Relaxed structures from a DFT study of these cases:
- HfCl4 adsorbed on a full inhibitor layer of butanethiol (bound by BuSH → C4H9S* + ½ H2; 6.1 per nm²), less one molecule per cell, on bare Cu(111)
- the reaction [C4H9S]* + HfCl4 → Cl* + [C4H9S]HfCl3 at a full inhibitor layer of butanethiol (bound by BuSH → C4H9S* + ½ H2; 6.1 per nm²) on bare Cu(111)
- the reaction [C4H9S]* + HfCl4 → Cl* + [C4H9S]HfCl3 at a full inhibitor layer of butanethiol (bound by BuSH → C4H9S* + ½ H2; 6.1 per nm²), less one molecule per cell, on bare Cu(111)
- the reaction HfCl4 → HfCl3* + Cl* at a full inhibitor layer of butanethiol (bound by BuSH → C4H9S* + ½ H2; 6.1 per nm²) on bare Cu(111)
- HfCl4 adsorbed on a full inhibitor layer of butanethiol (bound by BuSH → C4H9S* + ½ H2; 6.1 per nm²) on bare Cu(111)

They can include metastable forms and reference structures, such as a clean host or a free molecule. Learned potentials proposed many of the starting structures, and made any amorphous part.

A slab (C36Cl4Cu108H81HfS9), relaxed in r2SCAN+rVV10 with the first 54 atoms held:
239
Lattice="13.0813 0 0 -6.5407 11.3288 0 0 0 32.5" pbc="T T F"
Cu 2.907 0 6
Cu 7.267 0 6
Cu 11.628 0 6
Cu 0.727 1.259 6
Cu 5.087 1.259 6
Cu 9.448 1.259 6
Cu -1.454 2.518 6
Cu 2.907 2.518 6
Cu 7.267 2.518 6
Cu 0.727 3.776 6
Cu 5.087 3.776 6
Cu 9.448 3.776 6
Cu -1.454 5.035 6
Cu 2.907 5.035 6
Cu 7.267 5.035 6
Cu -3.634 6.294 6
Cu 0.727 6.294 6
Cu 5.087 6.294 6
Cu -1.454 7.553 6
Cu 2.907 7.553 6
Cu 7.267 7.553 6
Cu -3.634 8.811 6
Cu 0.727 8.811 6
Cu 5.087 8.811 6
Cu -5.814 10.07 6
Cu -1.453 10.07 6
Cu 2.907 10.07 6
Cu 1.454 0 8.056
Cu 5.814 0 8.056
Cu 10.174 0 8.056
Cu -0.727 1.259 8.056
Cu 3.634 1.259 8.056
Cu 7.994 1.259 8.056
Cu 1.454 2.518 8.056
Cu 5.814 2.518 8.056
Cu 10.174 2.518 8.056
Cu -0.727 3.776 8.056
Cu 3.634 3.776 8.056
Cu 7.994 3.776 8.056
Cu -2.907 5.035 8.056
Cu 1.454 5.035 8.056
Cu 5.814 5.035 8.056
Cu -0.727 6.294 8.056
Cu 3.634 6.294 8.056
Cu 7.994 6.294 8.056
Cu -2.907 7.553 8.056
Cu 1.454 7.553 8.056
Cu 5.814 7.553 8.056
Cu -5.087 8.811 8.056
Cu -0.727 8.811 8.056
Cu 3.634 8.811 8.056
Cu -2.907 10.07 8.056
Cu 1.454 10.07 8.056
Cu 5.814 10.07 8.056
Cu 2.165 1.252 10.131
Cu 6.527 1.252 10.135
Cu 10.889 1.252 10.131
Cu -0.003 2.519 10.093
Cu 4.357 2.519 10.091
Cu 8.717 2.519 10.093
Cu 2.178 3.761 10.093
Cu 6.54 3.758 10.095
Cu 10.9 3.759 10.095
Cu -0.015 5.029 10.133
Cu 4.346 5.028 10.132
Cu 8.707 5.028 10.133
Cu -2.184 6.295 10.094
Cu 2.176 6.296 10.093
Cu 6.537 6.294 10.093
Cu -0.001 7.535 10.095
Cu 4.359 7.535 10.095
Cu 8.72 7.535 10.095
Cu -2.194 8.804 10.134
Cu 2.167 8.804 10.132
Cu 6.526 8.804 10.133
Cu -4.365 10.069 10.092
Cu -0.003 10.072 10.093
Cu 4.357 10.071 10.093
Cu -2.181 11.311 10.094
Cu 2.179 11.311 10.095
Cu 6.54 11.311 10.095
Cu 0.731 1.255 12.148
Cu 5.091 1.255 12.145
Cu 9.458 1.255 12.143
Cu -1.445 2.561 12.148
Cu 2.914 2.564 12.14
Cu 0.734 3.726 12.145
Cu 5.095 3.724 12.144
Cu 9.455 3.724 12.145
Cu -1.448 5.031 12.147
Cu 2.914 5.033 12.146
Cu 7.274 5.03 12.147
Cu 5.095 6.337 12.147
Cu -1.446 7.5 12.145
Cu 2.914 7.501 12.145
Cu 7.274 7.499 12.144
Cu -3.628 8.806 12.147
Cu 0.735 8.808 12.145
Cu 5.093 8.807 12.147
Cu -5.807 10.112 12.149
Cu -1.445 10.113 12.149
Cu 2.915 10.113 12.149
Cu -3.627 11.273 12.137
Cu 0.734 11.278 12.148
Cu 5.095 11.276 12.144
Cu 7.276 2.559 12.152
Cu -3.626 6.336 12.15
Cu 0.735 6.337 12.15
S 3.543 1.254 13.906
S 7.956 1.252 13.915
S 12.287 1.253 13.919
S 1.396 5.028 13.917
S 5.752 5.031 13.915
S 10.115 5.029 13.917
S -0.781 8.804 13.914
S 3.572 8.806 13.917
S 7.932 8.805 13.917
H 5.355 0.367 15.223
H 5.362 2.138 15.213
H -3.357 9.706 15.246
H 1.004 0.377 15.259
H 9.737 0.375 15.276
C 4.726 1.256 15.326
H 1 2.147 15.251
H 9.737 2.145 15.264
H -1.171 4.158 15.264
H 3.194 4.156 15.258
H 7.552 4.159 15.256
H -1.177 5.928 15.251
H 3.183 5.926 15.254
H 7.541 5.929 15.251
H -3.35 7.936 15.26
H 1.01 7.925 15.262
H 5.368 7.927 15.259
H 1.01 9.695 15.251
H 5.363 9.698 15.254
C 0.369 1.261 15.36
C 9.103 1.26 15.368
C -1.807 5.041 15.36
C 2.555 5.037 15.359
C 6.914 5.04 15.357
C -3.987 8.819 15.357
C 0.377 8.811 15.359
C 4.733 8.811 15.36
C 3.95 1.267 16.628
H 3.286 0.396 16.665
H 7.642 0.397 16.681
H 12.006 0.391 16.688
C -0.414 1.265 16.659
C 8.305 1.27 16.658
H -1.073 2.141 16.684
H 3.294 2.146 16.651
H 7.648 2.147 16.671
H 1.113 4.159 16.684
H 5.469 4.16 16.677
H 9.827 4.173 16.685
C -2.594 5.048 16.657
C 1.77 5.036 16.657
C 6.126 5.038 16.653
H -3.255 5.923 16.677
H 1.107 5.909 16.683
H 5.461 5.91 16.676
H -1.073 7.945 16.684
H 3.286 7.938 16.683
H 7.654 7.949 16.688
C -4.771 8.827 16.656
C -0.412 8.82 16.654
C 3.946 8.813 16.657
H -5.436 9.698 16.674
H -1.073 9.694 16.67
H 3.285 9.688 16.68
H 5.508 0.392 17.83
H 5.531 2.139 17.801
H 3.341 4.171 17.849
H -3.215 9.717 17.849
H 1.148 9.699 17.848
H 1.149 0.392 17.856
H 9.848 0.396 17.881
C 0.487 1.265 17.89
C 4.859 1.274 17.851
C 9.191 1.274 17.9
H 1.149 2.139 17.856
H 9.858 2.143 17.867
H -1.037 4.18 17.864
H 7.691 4.176 17.856
C 2.672 5.039 17.888
C 7.021 5.043 17.889
C -1.699 5.053 17.892
H -1.038 5.926 17.858
H 3.326 5.917 17.856
H 7.674 5.922 17.861
H 5.506 7.943 17.86
H -3.207 7.971 17.862
H 1.139 7.953 17.871
C -3.873 8.841 17.889
C 0.482 8.83 17.89
C 4.843 8.816 17.891
H 5.504 9.69 17.857
C -0.299 1.266 19.195
C 4.078 1.311 19.156
C 8.389 1.291 19.196
H 3.446 2.2 19.219
C 1.889 5.028 19.195
C 6.229 5.032 19.19
C -2.491 5.058 19.193
C -4.66 8.846 19.193
C 4.053 8.818 19.193
C -0.312 8.855 19.19
H -0.957 9.736 19.241
H 3.434 0.435 19.267
H 7.741 0.412 19.271
H 12.136 0.386 19.264
H -0.942 2.148 19.267
H 7.748 2.175 19.252
H 1.256 4.139 19.27
H 5.594 4.143 19.259
H 9.945 4.178 19.266
H -3.134 5.94 19.26
H 1.236 5.902 19.272
H 5.574 5.905 19.261
H 3.411 7.935 19.266
H -0.957 7.975 19.276
H 7.78 7.964 19.27
H -5.307 9.726 19.26
H 3.406 9.697 19.26
H 4.772 1.331 20.003
H 0.364 1.263 20.062
H 9.042 1.298 20.071
H 2.557 5.032 20.06
H 6.888 5.035 20.061
H -1.83 5.06 20.063
H 4.715 8.822 20.062
H -3.995 8.854 20.06
H 0.346 8.873 20.062
Cl 2.448 2.354 22.17
Cl 6.26 2.441 22.216
Cl -2.105 10.428 22.174
Hf 4.371 1.294 22.88
Cl 4.341 1.281 25.178

A slab (C36Cl4Cu108H81HfS9), relaxed in r2SCAN+rVV10 with the first 54 atoms held:
239
Lattice="13.0813 0 0 -6.5407 11.3288 0 0 0 32.5" pbc="T T F"
Cu 2.907 0 6
Cu 7.267 0 6
Cu 11.628 0 6
Cu 0.727 1.259 6
Cu 5.087 1.259 6
Cu 9.448 1.259 6
Cu -1.454 2.518 6
Cu 2.907 2.518 6
Cu 7.267 2.518 6
Cu 0.727 3.776 6
Cu 5.087 3.776 6
Cu 9.448 3.776 6
Cu -1.454 5.035 6
Cu 2.907 5.035 6
Cu 7.267 5.035 6
Cu -3.634 6.294 6
Cu 0.727 6.294 6
Cu 5.087 6.294 6
Cu -1.454 7.553 6
Cu 2.907 7.553 6
Cu 7.267 7.553 6
Cu -3.634 8.811 6
Cu 0.727 8.811 6
Cu 5.087 8.811 6
Cu -5.814 10.07 6
Cu -1.453 10.07 6
Cu 2.907 10.07 6
Cu 1.454 0 8.056
Cu 5.814 0 8.056
Cu 10.174 0 8.056
Cu -0.727 1.259 8.056
Cu 3.634 1.259 8.056
Cu 7.994 1.259 8.056
Cu 1.454 2.518 8.056
Cu 5.814 2.518 8.056
Cu 10.174 2.518 8.056
Cu -0.727 3.776 8.056
Cu 3.634 3.776 8.056
Cu 7.994 3.776 8.056
Cu -2.907 5.035 8.056
Cu 1.454 5.035 8.056
Cu 5.814 5.035 8.056
Cu -0.727 6.294 8.056
Cu 3.634 6.294 8.056
Cu 7.994 6.294 8.056
Cu -2.907 7.553 8.056
Cu 1.454 7.553 8.056
Cu 5.814 7.553 8.056
Cu -5.087 8.811 8.056
Cu -0.727 8.811 8.056
Cu 3.634 8.811 8.056
Cu -2.907 10.07 8.056
Cu 1.454 10.07 8.056
Cu 5.814 10.07 8.056
Cu 2.167 1.249 10.13
Cu 6.528 1.249 10.13
Cu 10.888 1.249 10.131
Cu -0.002 2.516 10.09
Cu 4.358 2.516 10.089
Cu 8.719 2.516 10.09
Cu 2.179 3.758 10.091
Cu 6.54 3.757 10.091
Cu 10.901 3.757 10.092
Cu -0.013 5.026 10.13
Cu 4.347 5.026 10.13
Cu 8.708 5.025 10.13
Cu -2.182 6.293 10.091
Cu 2.178 6.293 10.091
Cu 6.539 6.293 10.09
Cu -0.001 7.534 10.092
Cu 4.36 7.534 10.092
Cu 8.72 7.534 10.092
Cu -2.193 8.802 10.131
Cu 2.167 8.802 10.131
Cu 6.527 8.802 10.131
Cu -4.363 10.069 10.091
Cu -0.002 10.069 10.091
Cu 4.358 10.069 10.092
Cu -2.181 11.309 10.091
Cu 2.18 11.31 10.093
Cu 6.54 11.31 10.093
Cu 0.733 1.252 12.143
Cu 5.094 1.251 12.14
Cu 9.455 1.252 12.143
Cu -1.444 2.557 12.142
Cu 2.916 2.558 12.139
Cu 7.277 2.556 12.141
Cu 0.736 3.72 12.139
Cu 5.097 3.719 12.137
Cu 9.456 3.72 12.141
Cu -1.447 5.028 12.143
Cu 2.913 5.029 12.142
Cu 7.273 5.028 12.141
Cu -3.625 6.334 12.142
Cu 0.736 6.335 12.141
Cu 5.096 6.335 12.14
Cu -1.445 7.498 12.141
Cu 2.916 7.499 12.141
Cu 7.277 7.498 12.14
Cu -3.627 8.804 12.143
Cu 0.733 8.805 12.143
Cu 5.094 8.805 12.144
Cu -5.804 10.109 12.143
Cu -1.444 10.109 12.142
Cu 2.917 10.109 12.144
Cu -3.625 11.273 12.14
Cu 0.736 11.275 12.143
Cu 5.097 11.274 12.142
S 7.939 1.248 13.912
S 12.291 1.25 13.914
S 3.569 1.25 13.907
S 1.387 5.025 13.907
S 5.74 5.025 13.905
S 10.11 5.026 13.909
S -0.788 8.803 13.912
S 3.573 8.803 13.914
S 7.932 8.802 13.911
H 5.357 0.346 15.241
H 1.021 2.117 15.242
H 5.383 2.117 15.233
H 9.756 2.091 15.25
H 7.541 4.147 15.241
H 7.529 5.919 15.243
H -3.348 7.925 15.248
H 5.378 7.93 15.248
H 1.003 9.697 15.249
H 0.993 0.346 15.254
H 9.703 0.321 15.262
C 4.738 1.242 15.343
H 3.18 4.146 15.253
H -1.173 4.152 15.251
C 6.902 5.029 15.345
H -1.195 5.923 15.26
H 3.169 5.917 15.256
H 1.012 7.926 15.25
H -3.361 9.697 15.251
H 5.356 9.701 15.258
C 0.375 1.242 15.354
C 9.097 1.226 15.358
C -1.817 5.029 15.356
C 2.541 5.027 15.355
C -3.987 8.806 15.354
C 0.375 8.808 15.354
C 4.734 8.807 15.357
C 3.957 1.259 16.643
C 1.747 5.021 16.647
C 6.115 5.023 16.642
H 3.275 0.4 16.669
H 7.616 0.41 16.682
H 11.997 0.404 16.689
C -0.404 1.264 16.656
C 8.309 1.259 16.654
H -1.044 2.154 16.682
H 3.319 2.15 16.672
H 7.683 2.159 16.675
H 1.098 4.137 16.671
H 5.466 4.139 16.671
H 9.831 4.123 16.672
C -2.609 5.012 16.65
H -3.287 5.874 16.673
H 1.076 5.887 16.666
H 5.444 5.89 16.664
H -1.062 7.925 16.682
H 3.304 7.903 16.678
H 7.659 7.916 16.678
C -4.772 8.798 16.652
C -0.409 8.805 16.653
C 3.951 8.788 16.656
H -5.441 9.666 16.679
H -1.076 9.675 16.678
H 3.277 9.653 16.688
H 5.494 0.341 17.837
H 1.145 0.36 17.845
H 1.185 2.106 17.84
H 5.546 2.087 17.838
H 9.905 2.072 17.85
H 7.684 4.173 17.848
H 7.667 5.92 17.833
H -3.202 7.938 17.849
H 1.162 7.946 17.85
H 5.535 7.938 17.84
H -3.217 9.685 17.848
H 1.148 9.693 17.847
H 9.825 0.327 17.867
C 0.504 1.248 17.882
C 4.859 1.233 17.872
C 9.204 1.23 17.89
H -1.032 4.174 17.854
H 3.31 4.172 17.863
C -1.715 5.031 17.887
C 2.637 5.038 17.886
C 7.015 5.04 17.873
H -1.075 5.92 17.856
H 3.287 5.919 17.852
C -3.871 8.806 17.884
C 0.494 8.814 17.884
C 4.854 8.795 17.886
H 5.495 9.684 17.859
H 3.392 0.403 19.244
C -0.271 1.27 19.193
C 4.073 1.256 19.176
C 8.413 1.281 19.191
C -2.506 5.011 19.188
C 1.838 5.037 19.182
C 6.226 5.049 19.175
H 1.164 5.897 19.229
H 5.571 5.923 19.234
C -4.656 8.801 19.189
C -0.29 8.811 19.19
C 4.075 8.762 19.195
H 7.725 0.433 19.269
H 12.147 0.404 19.273
H -0.893 2.166 19.269
H 3.464 2.162 19.252
H 7.813 2.193 19.253
H 1.224 4.135 19.269
H 9.952 4.114 19.256
H 5.592 4.159 19.256
H -3.172 5.876 19.258
H -0.931 7.927 19.263
H 3.452 7.865 19.262
H 7.791 7.913 19.265
H 3.411 9.628 19.281
H -5.309 9.675 19.259
H -0.936 9.69 19.265
H 4.737 1.224 20.042
H 6.887 5.067 20.044
H 0.403 1.257 20.053
H 9.073 1.256 20.062
H -1.845 5.025 20.057
H 2.492 5.08 20.055
H -3.989 8.811 20.055
H 0.378 8.812 20.055
H 4.745 8.767 20.058
Cl 2.598 2.681 22.246
Cl 6.371 2.665 22.195
Cl 4.479 5.938 22.227
Hf 4.498 3.759 22.977
Cl 4.532 3.756 25.277

A slab (C36Cu108H81S9), relaxed in r2SCAN+rVV10 with the first 54 atoms held:
234
Lattice="13.0813 0 0 -6.5407 11.3288 0 0 0 27.5" pbc="T T F"
Cu 2.907 0 6
Cu 7.267 0 6
Cu 11.628 0 6
Cu 0.727 1.259 6
Cu 5.087 1.259 6
Cu 9.448 1.259 6
Cu -1.454 2.518 6
Cu 2.907 2.518 6
Cu 7.267 2.518 6
Cu 0.727 3.776 6
Cu 5.087 3.776 6
Cu 9.448 3.776 6
Cu -1.454 5.035 6
Cu 2.907 5.035 6
Cu 7.267 5.035 6
Cu -3.634 6.294 6
Cu 0.727 6.294 6
Cu 5.087 6.294 6
Cu -1.454 7.553 6
Cu 2.907 7.553 6
Cu 7.267 7.553 6
Cu -3.634 8.811 6
Cu 0.727 8.811 6
Cu 5.087 8.811 6
Cu -5.814 10.07 6
Cu -1.453 10.07 6
Cu 2.907 10.07 6
Cu 1.454 0 8.055
Cu 5.814 0 8.055
Cu 10.174 0 8.055
Cu -0.727 1.259 8.055
Cu 3.634 1.259 8.055
Cu 7.994 1.259 8.055
Cu 1.454 2.518 8.055
Cu 5.814 2.518 8.055
Cu 10.174 2.518 8.055
Cu -0.727 3.776 8.055
Cu 3.634 3.776 8.055
Cu 7.994 3.776 8.055
Cu -2.907 5.035 8.055
Cu 1.454 5.035 8.055
Cu 5.814 5.035 8.055
Cu -0.727 6.294 8.055
Cu 3.634 6.294 8.055
Cu 7.994 6.294 8.055
Cu -2.907 7.553 8.055
Cu 1.454 7.553 8.055
Cu 5.814 7.553 8.055
Cu -5.087 8.811 8.055
Cu -0.727 8.811 8.055
Cu 3.634 8.811 8.055
Cu -2.907 10.07 8.055
Cu 1.454 10.07 8.055
Cu 5.814 10.07 8.055
Cu 2.167 1.25 10.131
Cu 6.527 1.249 10.131
Cu 10.888 1.249 10.131
Cu -0.002 2.517 10.091
Cu 4.358 2.517 10.091
Cu 8.719 2.517 10.091
Cu 2.179 3.758 10.092
Cu 6.54 3.757 10.092
Cu 10.9 3.757 10.092
Cu -0.013 5.026 10.13
Cu 4.347 5.026 10.131
Cu 8.708 5.026 10.13
Cu -2.182 6.293 10.091
Cu 2.178 6.293 10.091
Cu 6.538 6.293 10.091
Cu -0.001 7.534 10.092
Cu 4.36 7.534 10.092
Cu 8.72 7.534 10.092
Cu -2.194 8.802 10.131
Cu 2.167 8.802 10.131
Cu 6.527 8.802 10.131
Cu -4.363 10.069 10.09
Cu -0.002 10.069 10.09
Cu 4.358 10.069 10.09
Cu -2.181 11.31 10.091
Cu 2.179 11.31 10.091
Cu 6.54 11.31 10.092
Cu 0.732 1.252 12.143
Cu 5.093 1.252 12.143
Cu 9.453 1.252 12.143
Cu -1.444 2.557 12.143
Cu 2.916 2.558 12.142
Cu 7.277 2.558 12.142
Cu 0.736 3.722 12.14
Cu 5.096 3.722 12.14
Cu 9.457 3.722 12.141
Cu -1.447 5.028 12.142
Cu 2.913 5.028 12.143
Cu 7.274 5.029 12.143
Cu -3.624 6.333 12.142
Cu 0.736 6.333 12.142
Cu 5.097 6.333 12.142
Cu -1.444 7.498 12.141
Cu 2.916 7.498 12.142
Cu 7.277 7.498 12.14
Cu -3.628 8.804 12.143
Cu 0.733 8.805 12.143
Cu 5.093 8.804 12.143
Cu -5.804 10.11 12.142
Cu -1.444 10.11 12.141
Cu 2.917 10.11 12.14
Cu -3.625 11.273 12.139
Cu 0.736 11.273 12.14
Cu 5.096 11.273 12.139
S 3.566 1.249 13.91
S 7.926 1.251 13.911
S 12.287 1.251 13.911
S 1.39 5.027 13.912
S 5.752 5.026 13.912
S 10.112 5.025 13.912
S -0.792 8.802 13.911
S 3.569 8.801 13.911
S 7.927 8.804 13.911
H 1.024 0.403 15.245
H 5.362 0.364 15.249
H 9.712 2.151 15.25
H -1.179 4.128 15.248
H 7.561 4.159 15.245
H -1.167 5.899 15.247
H 3.193 5.91 15.242
H 0.998 7.906 15.249
H 5.349 7.887 15.249
H -3.348 9.685 15.238
H 1.009 9.677 15.248
H 5.377 9.658 15.25
H 9.727 0.38 15.252
H 5.356 2.135 15.253
H 0.973 2.173 15.258
H 3.183 4.139 15.252
H 7.534 5.93 15.254
H -3.368 7.914 15.257
C 4.726 1.248 15.354
C 0.366 1.268 15.354
C 9.086 1.26 15.354
C -1.805 5.018 15.352
C 2.555 5.028 15.352
C 6.915 5.034 15.353
C -3.991 8.808 15.352
C 0.37 8.796 15.353
C 4.73 8.782 15.353
H 12.037 0.333 16.674
H 3.283 0.363 16.674
H 7.647 0.373 16.677
C -0.421 1.235 16.651
C 3.938 1.242 16.65
C 8.3 1.254 16.651
H -1.116 2.082 16.677
H 3.274 2.114 16.677
H 7.632 2.124 16.676
H 5.491 4.125 16.678
H 1.103 4.172 16.681
H 9.826 4.154 16.678
C -2.588 5.024 16.652
C 1.773 5.04 16.651
C 6.131 5.015 16.651
H -3.24 5.905 16.68
H 1.123 5.923 16.677
H 5.451 5.875 16.679
H -1.08 7.93 16.678
H 3.267 7.933 16.675
H 7.629 7.969 16.682
C -4.774 8.83 16.65
C -0.415 8.802 16.651
C 3.945 8.794 16.651
H -5.417 9.719 16.672
H -1.07 9.681 16.675
H 3.303 9.683 16.679
H 1.177 0.428 17.847
H 9.871 0.399 17.848
H 5.498 2.118 17.848
H -1.036 4.131 17.848
H 3.329 4.153 17.846
H 7.717 4.18 17.845
H -1.011 5.878 17.844
H 3.346 5.9 17.844
H -3.229 7.932 17.85
H 1.142 7.922 17.849
H 5.485 7.883 17.848
H 5.528 9.63 17.848
H -3.195 9.678 17.843
H 1.152 9.669 17.847
H 5.498 0.371 17.852
C 4.837 1.244 17.884
C 0.477 1.27 17.884
C 9.198 1.263 17.884
H 9.848 2.146 17.852
H 1.098 2.173 17.854
C -1.685 5.014 17.882
C 2.676 5.033 17.881
C 7.032 5.035 17.883
H 7.669 5.927 17.851
C -3.873 8.818 17.881
C 0.486 8.799 17.882
C 4.846 8.773 17.883
C -0.31 1.229 19.188
C 4.049 1.248 19.188
C 8.411 1.251 19.188
C -2.468 5.028 19.188
C 1.894 5.043 19.189
C 6.248 5.01 19.188
C -4.657 8.839 19.187
C -0.3 8.803 19.187
C 4.06 8.792 19.187
H 12.17 0.317 19.256
H 3.406 0.366 19.263
H 7.778 0.361 19.257
H -0.996 2.078 19.261
H 3.403 2.128 19.255
H 7.756 2.124 19.26
H 5.63 4.109 19.259
H 1.239 4.17 19.263
H 9.957 4.157 19.264
H -3.099 5.919 19.26
H 1.261 5.932 19.263
H 5.577 5.871 19.263
H -0.95 7.926 19.259
H 3.395 7.927 19.26
H 7.764 7.97 19.264
H -5.285 9.732 19.256
H -0.939 9.689 19.26
H 3.438 9.689 19.259
H 0.353 1.258 20.055
H 4.713 1.253 20.055
H 9.075 1.258 20.055
H -1.8 5.021 20.053
H 2.562 5.035 20.053
H 6.914 5.027 20.054
H -3.991 8.831 20.053
H 0.365 8.799 20.054
H 4.726 8.777 20.054

A slab (C36Cl4Cu108H81HfS9), relaxed in r2SCAN+rVV10 with the first 54 atoms held:
239
Lattice="13.0813 0 0 -6.5407 11.3288 0 0 0 32.5" pbc="T T F"
Cu 2.907 0 6
Cu 7.267 0 6
Cu 11.628 0 6
Cu 0.727 1.259 6
Cu 5.087 1.259 6
Cu 9.448 1.259 6
Cu -1.454 2.518 6
Cu 2.907 2.518 6
Cu 7.267 2.518 6
Cu 0.727 3.776 6
Cu 5.087 3.776 6
Cu 9.448 3.776 6
Cu -1.454 5.035 6
Cu 2.907 5.035 6
Cu 7.267 5.035 6
Cu -3.634 6.294 6
Cu 0.727 6.294 6
Cu 5.087 6.294 6
Cu -1.454 7.553 6
Cu 2.907 7.553 6
Cu 7.267 7.553 6
Cu -3.634 8.811 6
Cu 0.727 8.811 6
Cu 5.087 8.811 6
Cu -5.814 10.07 6
Cu -1.453 10.07 6
Cu 2.907 10.07 6
Cu 1.454 0 8.056
Cu 5.814 0 8.056
Cu 10.174 0 8.056
Cu -0.727 1.259 8.056
Cu 3.634 1.259 8.056
Cu 7.994 1.259 8.056
Cu 1.454 2.518 8.056
Cu 5.814 2.518 8.056
Cu 10.174 2.518 8.056
Cu -0.727 3.776 8.056
Cu 3.634 3.776 8.056
Cu 7.994 3.776 8.056
Cu -2.907 5.035 8.056
Cu 1.454 5.035 8.056
Cu 5.814 5.035 8.056
Cu -0.727 6.294 8.056
Cu 3.634 6.294 8.056
Cu 7.994 6.294 8.056
Cu -2.907 7.553 8.056
Cu 1.454 7.553 8.056
Cu 5.814 7.553 8.056
Cu -5.087 8.811 8.056
Cu -0.727 8.811 8.056
Cu 3.634 8.811 8.056
Cu -2.907 10.07 8.056
Cu 1.454 10.07 8.056
Cu 5.814 10.07 8.056
Cu 2.174 1.248 10.123
Cu 6.531 1.24 10.131
Cu 10.891 1.249 10.132
Cu -0.003 2.523 10.1
Cu 4.365 2.523 10.104
Cu 8.724 2.522 10.102
Cu 6.527 3.748 10.094
Cu 2.176 3.756 10.109
Cu 10.894 3.758 10.113
Cu -0.024 5.024 10.12
Cu 4.34 5.023 10.129
Cu 8.713 5.018 10.098
Cu -2.184 6.292 10.095
Cu 2.174 6.288 10.109
Cu 6.525 6.299 10.097
Cu -0.001 7.524 10.104
Cu 4.363 7.522 10.103
Cu 8.711 7.545 10.072
Cu -2.19 8.801 10.136
Cu 2.171 8.801 10.127
Cu 6.527 8.81 10.13
Cu -4.362 10.069 10.092
Cu 0.001 10.061 10.099
Cu 4.36 10.067 10.092
Cu -2.172 11.309 10.095
Cu 2.181 11.311 10.095
Cu 6.543 11.316 10.095
Cu 0.753 1.274 12.136
Cu 5.096 1.261 12.147
Cu 9.457 1.265 12.142
Cu 2.919 2.569 12.141
Cu 7.269 2.562 12.133
Cu 2.909 5.023 12.146
Cu 7.269 5.024 12.076
Cu 9.412 6.324 12.084
Cu 2.914 7.478 12.141
Cu 7.26 7.491 12.144
Cu -3.636 8.792 12.142
Cu 0.741 8.773 12.146
Cu 5.092 8.788 12.141
Cu -5.805 10.12 12.143
Cu 2.919 10.11 12.137
Cu -3.616 11.262 12.129
Cu 0.73 11.256 12.149
Cu 5.093 11.267 12.143
Cu -1.454 2.556 12.151
Cu 0.72 3.764 12.151
Cu 5.115 3.759 12.199
Cu 9.436 3.76 12.202
Cu -1.45 5.033 12.152
Cu 0.723 6.284 12.157
Cu 5.11 6.285 12.201
Cu -1.463 7.486 12.16
Cu -1.447 10.101 12.154
S 7.944 1.201 13.893
S 12.362 1.224 13.892
S 3.528 1.259 13.886
S -2.844 5.022 13.939
S -0.74 8.795 13.911
S 3.547 8.767 13.892
S 7.916 8.803 13.902
Cl 1.377 4.998 14.101
S 5.2 5.016 14.09
H 7.367 4.141 14.76
H 7.352 5.912 14.772
C 6.782 5.02 15.048
H -1.218 3.65 15.07
H 5.33 7.745 15.136
H 9.88 1.651 15.247
H 5.213 2.331 15.209
H -3.395 7.875 15.244
H -3.328 9.647 15.208
H 1.103 9.601 15.23
H 2.943 11.262 15.236
H 1.093 0.408 15.251
H 5.38 0.563 15.251
C 9.062 0.937 15.341
C 4.671 1.39 15.332
C 4.719 8.632 15.317
C -3.992 8.787 15.333
H 5.364 9.514 15.269
C 0.375 1.22 15.391
H 0.921 2.167 15.376
C -2.058 4.252 15.42
H 0.921 7.845 15.372
C 0.382 8.796 15.388
H 10.263 3.589 15.842
H -0.825 5.897 16.036
C -1.628 5.277 16.449
C 6.473 5.01 16.533
H 12.064 0.11 16.588
C -0.458 1.052 16.645
C 8.279 1.112 16.627
C 3.881 1.348 16.626
H 7.749 2.072 16.607
H 3.162 2.175 16.644
H 3.35 7.631 16.632
C 3.956 8.545 16.623
C -4.769 8.845 16.634
H -0.994 9.921 16.587
H 7.501 0.343 16.681
H 3.292 0.423 16.66
H 11.873 1.846 16.691
H -2.468 5.943 16.678
H 7.612 8.004 16.679
C -0.421 8.988 16.66
H 3.253 9.384 16.693
H -5.384 9.752 16.651
H 5.884 4.118 16.779
H 5.83 5.863 16.777
H -1.158 8.184 16.753
H 8.329 5.929 17.118
H 8.361 4.181 17.163
C 7.734 5.051 17.392
H -0.269 3.989 17.507
C -1.165 4.58 17.726
H 5.562 0.652 17.773
H 9.92 1.839 17.802
H 5.568 7.711 17.784
H -3.247 7.906 17.829
C 4.885 8.565 17.834
H 5.519 9.458 17.794
H -3.137 9.648 17.779
H 1.21 9.814 17.8
H 9.733 0.104 17.856
H 1.139 0.293 17.878
C 9.169 1.045 17.862
C 0.375 1.077 17.924
C 4.785 1.42 17.852
H 5.314 2.379 17.861
C -3.851 8.821 17.851
C 0.454 9.029 17.911
H 0.923 2.024 17.989
H -1.938 3.87 18.044
H 1.015 8.091 17.999
Cl 2.679 4.916 18.201
H -0.106 6.266 18.583
C 7.41 5.082 18.878
C -0.879 5.547 18.862
H 6.809 5.96 19.129
H -1.774 6.114 19.136
C 4.123 8.528 19.149
H -0.936 10.201 19.092
H 5.472 11.299 19.113
H 3.531 0.268 19.2
C -0.488 0.896 19.166
C 4.028 1.242 19.159
C 8.392 1.176 19.164
H 7.851 2.126 19.198
H 6.826 4.205 19.17
H 3.477 7.647 19.18
C -4.601 8.902 19.173
C -0.359 9.277 19.175
H -5.197 9.817 19.239
H 7.656 0.375 19.269
H 11.886 1.723 19.272
H 3.25 2.003 19.271
H 7.799 8.057 19.294
H 3.469 9.397 19.263
H -1.067 8.464 19.354
H 8.312 5.105 19.495
H -0.55 5.017 19.763
H 9.055 1.137 20.03
H 4.704 1.308 20.015
H 4.793 8.492 20.011
H -3.906 8.894 20.016
H 0.114 0.867 20.074
H 0.282 9.358 20.054
Hf 2.58 5.093 20.518
H 1.992 0.374 21.308
Cl 1.496 6.998 21.265
S 1.385 3.247 21.419
Cl 4.717 5.016 21.393
H 3.582 2.257 21.778
C 2.148 0.738 22.328
C 2.624 2.178 22.289
H -4.172 9.305 22.26
H -2.45 11.156 22.466
H 1.178 0.686 22.834
C -3.383 11.17 23.04
C -3.904 9.75 23.221
H 2.734 2.586 23.294
H -3.158 9.109 23.691
H -4.799 9.74 23.847
H 3.403 0.27 24.017
